Relaxed point defects in AgIn3As2Se2 (P-4m2)

Each is one defect in a periodic cell, named by the atoms that it adds and removes. Nearby atoms may have rearranged, and its site needn't be the most stable one. Unless it was free, the lattice is the bulk crystal's, which may come from another functional.

One Se vacancy (Ag6As12In18Se11), relaxed in r2SCAN+rVV10:
47
Lattice="-8.5341 4.267 0 -8.5341 -8.5341 0 -21.3352 -12.8011 12.2529" pbc="T T T"
Ag -8.568 -4.278 0.113
Ag -8.462 0.005 0.092
Ag -17.08 -4.272 0.256
Se -10.875 -8.487 1.438
Se -14.734 -4.314 1.413
Se -10.864 -4.318 1.413
Se -6.19 0.045 1.43
Se -6.348 -4.263 1.54
Se -10.68 0.004 1.531
In -14.868 -10.617 3.037
In -19.256 -6.358 3.039
In -14.905 -6.395 3.024
In -10.701 -6.392 3.036
In -14.879 -2.187 3.026
In -10.701 -2.185 3.011
As -17.059 -10.682 4.531
As -17.073 -6.365 4.544
As -17.057 -2.153 4.535
As -21.314 -10.703 4.647
As -21.33 -6.385 4.691
As -12.812 -6.378 4.653
In -25.58 -8.547 6.122
In -17.083 -8.53 6.083
In -21.352 -8.572 6.211
In -17.059 -4.256 6.157
In -21.311 -4.218 6.234
In -21.328 -12.81 6.262
As -19.173 -8.536 7.714
As -14.975 -8.526 7.708
As -19.137 -12.889 7.762
As -27.681 -12.706 7.784
As -23.503 -12.708 7.785
As -23.509 -8.63 7.769
In -27.715 -14.904 9.228
In -23.44 -14.904 9.231
In -19.224 -10.702 9.224
In -23.487 -6.428 9.213
In -27.49 -10.657 9.532
In -23.698 -10.666 9.54
Se -29.872 -14.94 10.749
Se -34.15 -15.138 10.798
Se -25.581 -14.729 10.807
Se -21.36 -10.704 10.805
Se -29.827 -10.63 10.799
Ag -25.591 -12.05 11.515
Ag -25.597 -9.286 11.506
Ag -25.585 -17.072 12.13
